Relaxed structures: Fm-3m NdN(100) on Fm-3m KCl(100)

8 cells of NdN(100) on 5 of KCl(100), with [010] along [01-3]; the film is strained by −4.1% and −4.1% in the plane and +2.4% along its normal. The learned potential PET-MAD placed the film on the substrate, for up to three pairs of terminations. DFT then relaxed up to 6 Å on each side of the interface, with the rest of the substrate held and the rest of the film rigid, and the same atoms of each slab alone.

The interface (30 Cl, 30 K, 72 N and 72 Nd atoms), relaxed in r2SCAN+rVV10:
204
Lattice="4.4126 8.8252 0 -8.8252 4.4126 0 0 0 53.76" pbc="T T F"
Cl -0.002 0.002 6.739
Cl -4.415 4.414 6.739
Cl -0.002 4.414 6.739
Cl -4.415 8.827 6.739
Cl -0.002 8.827 6.739
K -2.207 2.208 6.764
K -6.62 6.621 6.764
K -2.207 6.621 6.764
K 2.205 6.621 6.764
K -2.207 11.033 6.764
Cl -2.204 2.209 9.857
K -8.818 4.418 9.857
K -4.405 4.418 9.857
K 0.007 4.418 9.857
Cl -6.617 6.622 9.857
Cl -2.204 6.622 9.857
Cl 2.209 6.622 9.857
K -4.405 8.83 9.857
K 0.007 8.83 9.857
Cl -2.204 11.035 9.857
Cl 0 0 12.981
K -2.206 2.206 12.981
Cl -4.413 4.413 12.981
Cl 0 4.413 12.981
K -6.619 6.619 12.981
K -2.206 6.619 12.981
K 2.206 6.619 12.981
Cl -4.413 8.825 12.981
Cl 0 8.825 12.981
K -2.206 11.031 12.981
K 0 0 16.101
Cl -2.206 2.206 16.101
K -4.413 4.413 16.101
K 0 4.413 16.101
Cl -6.619 6.619 16.101
Cl -2.206 6.619 16.101
Cl 2.206 6.619 16.101
K -4.413 8.825 16.101
K 0 8.825 16.101
Cl -2.206 11.031 16.101
Cl -0.014 0.021 19.226
K -2.226 2.207 19.235
Cl -4.422 4.42 19.204
Cl -0.003 4.411 19.227
K -6.618 6.636 19.227
K -2.207 6.615 19.234
K 2.198 6.629 19.229
Cl -4.41 8.838 19.224
Cl -0.02 8.828 19.227
K -2.224 11.05 19.229
K -0.073 0.09 22.348
K -4.435 4.414 22.271
Cl -6.551 6.722 22.334
K -4.365 8.898 22.343
Cl -2.306 11.117 22.341
Cl -2.308 2.142 22.359
K 0.056 4.376 22.352
Cl -2.135 6.537 22.356
Cl 2.197 6.651 22.377
K -0.08 8.775 22.354
Nd 2.18 6.728 25.444
Nd -1.176 5.657 25.635
Nd 1.101 10.086 25.64
Nd -0.028 2.317 25.686
N 1.039 4.546 25.705
Nd -5.57 7.795 25.661
N -0.006 7.87 25.697
Nd -2.236 8.946 25.685
N 3.314 8.912 25.71
N -4.464 10.008 25.718
Nd -3.297 12.223 25.665
N -2.221 3.463 25.827
Nd -4.443 4.531 25.794
N -6.664 5.591 25.84
N -3.374 6.755 25.832
N -1.088 11.137 25.833
N -0.03 2.321 28.161
N -4.44 4.529 28.201
Nd 1.074 4.554 28.196
N -1.13 5.65 28.166
N 2.176 6.733 28.249
N -5.564 7.838 28.165
Nd -0.003 7.833 28.19
N -2.234 8.942 28.161
Nd 3.274 8.914 28.197
Nd -4.468 10.046 28.202
N 1.094 10.041 28.166
N -3.34 12.23 28.165
Nd -2.219 3.425 28.252
Nd -6.665 5.631 28.26
Nd -3.336 6.751 28.255
Nd -1.129 11.129 28.256
Nd -0.03 2.321 30.866
N -2.234 3.425 30.867
Nd -4.442 4.527 30.866
N 1.075 4.528 30.867
N -6.647 5.631 30.867
Nd -1.133 5.63 30.866
N -3.338 6.734 30.867
Nd 2.177 6.734 30.866
Nd -5.545 7.837 30.866
N -0.028 7.838 30.867
Nd -2.236 8.94 30.866
N 3.281 8.941 30.867
N -4.441 10.044 30.867
Nd 1.074 10.043 30.866
N -1.131 11.147 30.867
Nd -3.339 12.249 30.866
N -0.028 2.322 33.501
Nd -2.236 3.424 33.5
N -4.441 4.528 33.501
Nd 1.074 4.527 33.5
Nd -6.648 5.63 33.5
N -1.131 5.631 33.501
Nd -3.339 6.734 33.5
N 2.178 6.734 33.501
N -5.544 7.838 33.501
Nd -0.03 7.837 33.5
N -2.235 8.941 33.501
Nd 3.28 8.94 33.5
Nd -4.442 10.043 33.5
N 1.075 10.044 33.501
Nd -1.133 11.146 33.5
N -3.338 12.25 33.501
Nd -0.03 2.321 36.135
N -2.234 3.425 36.136
Nd -4.442 4.527 36.135
N 1.075 4.528 36.136
N -6.647 5.631 36.136
Nd -1.133 5.63 36.135
N -3.338 6.734 36.136
Nd 2.177 6.734 36.135
Nd -5.545 7.837 36.135
N -0.028 7.838 36.136
Nd -2.236 8.94 36.135
N 3.281 8.941 36.136
N -4.441 10.044 36.136
Nd 1.074 10.043 36.135
N -1.131 11.147 36.136
Nd -3.339 12.249 36.135
N -0.028 2.322 38.77
Nd -2.236 3.424 38.769
N -4.441 4.528 38.77
Nd 1.074 4.527 38.769
Nd -6.648 5.63 38.769
N -1.131 5.631 38.77
Nd -3.339 6.734 38.769
N 2.178 6.734 38.77
N -5.544 7.838 38.77
Nd -0.03 7.837 38.769
N -2.235 8.941 38.77
Nd 3.28 8.94 38.769
Nd -4.442 10.043 38.769
N 1.075 10.044 38.77
Nd -1.133 11.146 38.769
N -3.338 12.25 38.77
Nd -0.03 2.321 41.403
N -2.234 3.425 41.404
Nd -4.442 4.527 41.403
N 1.075 4.528 41.404
N -6.647 5.631 41.404
Nd -1.133 5.63 41.403
N -3.338 6.734 41.404
Nd 2.177 6.734 41.403
Nd -5.545 7.837 41.403
N -0.028 7.838 41.404
Nd -2.236 8.94 41.403
N 3.281 8.941 41.404
N -4.441 10.044 41.404
Nd 1.074 10.043 41.403
N -1.131 11.147 41.404
Nd -3.339 12.249 41.403
Nd -2.236 3.422 44.142
Nd 1.073 4.525 44.142
Nd -6.648 5.628 44.142
Nd -3.339 6.731 44.142
Nd -0.03 7.834 44.142
Nd 3.28 8.938 44.142
Nd -4.442 10.041 44.142
Nd -1.133 11.144 44.142
N -0.025 2.324 44.293
N -4.438 4.53 44.293
N -1.128 5.633 44.293
N 2.181 6.736 44.293
N -5.541 7.839 44.293
N -2.231 8.942 44.293
N 1.078 10.046 44.293
N -3.335 12.252 44.293
N -2.231 3.421 46.658
N 1.078 4.525 46.658
N -6.644 5.628 46.658
N -3.334 6.731 46.658
N -0.025 7.834 46.658
N 3.285 8.937 46.658
N -4.437 10.04 46.658
N -1.128 11.143 46.658
Nd -0.027 2.321 46.846
Nd -4.44 4.527 46.846
Nd -1.13 5.63 46.846
Nd 2.179 6.733 46.846
Nd -5.543 7.836 46.846
Nd -2.233 8.94 46.846
Nd 1.076 10.043 46.846
Nd -3.336 12.249 46.846

The strained slab of Fm-3m NdN(100) alone (72 N and 72 Nd atoms), relaxed in r2SCAN+rVV10:
144
Lattice="4.4126 8.8252 0 -8.8252 4.4126 0 0 0 34.56" pbc="T T F"
Nd -0.032 2.326 6.805
Nd -4.444 4.532 6.805
Nd -1.135 5.635 6.805
Nd 2.175 6.739 6.805
Nd -5.547 7.842 6.805
Nd -2.238 8.945 6.805
Nd 1.072 10.048 6.805
Nd -3.341 12.254 6.805
N -2.237 3.429 6.933
N 1.072 4.532 6.933
N -6.65 5.635 6.933
N -3.341 6.738 6.933
N -0.031 7.842 6.933
N 3.278 8.945 6.933
N -4.444 10.048 6.933
N -1.134 11.151 6.933
N -0.031 2.326 9.315
N -4.444 4.532 9.315
N -1.135 5.635 9.315
N 2.175 6.739 9.315
N -5.547 7.842 9.315
N -2.238 8.945 9.315
N 1.072 10.048 9.315
N -3.341 12.254 9.315
Nd -2.238 3.429 9.371
Nd 1.071 4.532 9.371
Nd -6.65 5.635 9.371
Nd -3.341 6.738 9.371
Nd -0.032 7.841 9.371
Nd 3.278 8.945 9.371
Nd -4.444 10.048 9.371
Nd -1.135 11.151 9.371
Nd -0.032 2.326 12.011
N -2.237 3.429 12.012
Nd -4.445 4.532 12.011
N 1.072 4.533 12.012
N -6.65 5.636 12.012
Nd -1.135 5.635 12.011
N -3.34 6.739 12.012
Nd 2.174 6.738 12.011
Nd -5.548 7.841 12.011
N -0.031 7.842 12.012
Nd -2.238 8.944 12.011
N 3.279 8.945 12.012
N -4.443 10.048 12.012
Nd 1.071 10.048 12.011
N -1.134 11.152 12.012
Nd -3.341 12.254 12.011
N -0.031 2.326 14.646
Nd -2.238 3.429 14.646
N -4.443 4.533 14.646
Nd 1.071 4.532 14.646
Nd -6.651 5.635 14.646
N -1.134 5.636 14.646
Nd -3.341 6.738 14.646
N 2.176 6.739 14.646
N -5.546 7.842 14.646
Nd -0.032 7.841 14.646
N -2.237 8.945 14.646
Nd 3.277 8.944 14.646
Nd -4.445 10.048 14.646
N 1.072 10.048 14.646
Nd -1.135 11.151 14.646
N -3.34 12.255 14.646
Nd -0.032 2.326 17.28
N -2.237 3.429 17.281
Nd -4.445 4.532 17.28
N 1.072 4.533 17.281
N -6.65 5.636 17.281
Nd -1.135 5.635 17.28
N -3.34 6.739 17.281
Nd 2.174 6.738 17.28
Nd -5.548 7.841 17.28
N -0.031 7.842 17.281
Nd -2.238 8.944 17.28
N 3.279 8.945 17.281
N -4.443 10.048 17.281
Nd 1.071 10.048 17.28
N -1.134 11.152 17.281
Nd -3.341 12.254 17.28
N -0.031 2.326 19.915
Nd -2.238 3.429 19.914
N -4.443 4.533 19.915
Nd 1.071 4.532 19.914
Nd -6.651 5.635 19.914
N -1.134 5.636 19.915
Nd -3.341 6.738 19.914
N 2.176 6.739 19.915
N -5.546 7.842 19.915
Nd -0.032 7.841 19.914
N -2.237 8.945 19.915
Nd 3.277 8.944 19.914
Nd -4.445 10.048 19.914
N 1.072 10.048 19.915
Nd -1.135 11.151 19.914
N -3.34 12.255 19.915
Nd -0.032 2.326 22.549
N -2.237 3.429 22.55
Nd -4.445 4.532 22.549
N 1.072 4.533 22.55
N -6.65 5.636 22.55
Nd -1.135 5.635 22.549
N -3.34 6.739 22.55
Nd 2.174 6.738 22.549
Nd -5.548 7.841 22.549
N -0.031 7.842 22.55
Nd -2.238 8.944 22.549
N 3.279 8.945 22.55
N -4.443 10.048 22.55
Nd 1.071 10.048 22.549
N -1.134 11.152 22.55
Nd -3.341 12.254 22.549
Nd -2.238 3.426 25.287
Nd 1.071 4.529 25.287
Nd -6.651 5.633 25.287
Nd -3.341 6.736 25.287
Nd -0.032 7.839 25.287
Nd 3.277 8.942 25.287
Nd -4.445 10.045 25.287
Nd -1.135 11.148 25.287
N -0.028 2.328 25.438
N -4.44 4.534 25.438
N -1.131 5.638 25.438
N 2.179 6.741 25.438
N -5.543 7.844 25.438
N -2.234 8.947 25.438
N 1.076 10.05 25.438
N -3.337 12.256 25.438
N -2.233 3.426 27.803
N 1.076 4.529 27.803
N -6.646 5.632 27.803
N -3.337 6.735 27.803
N -0.027 7.839 27.803
N 3.282 8.942 27.803
N -4.44 10.045 27.803
N -1.13 11.148 27.803
Nd -0.029 2.325 27.991
Nd -4.442 4.532 27.991
Nd -1.133 5.635 27.991
Nd 2.177 6.738 27.991
Nd -5.545 7.841 27.991
Nd -2.236 8.944 27.991
Nd 1.074 10.047 27.991
Nd -3.339 12.254 27.991
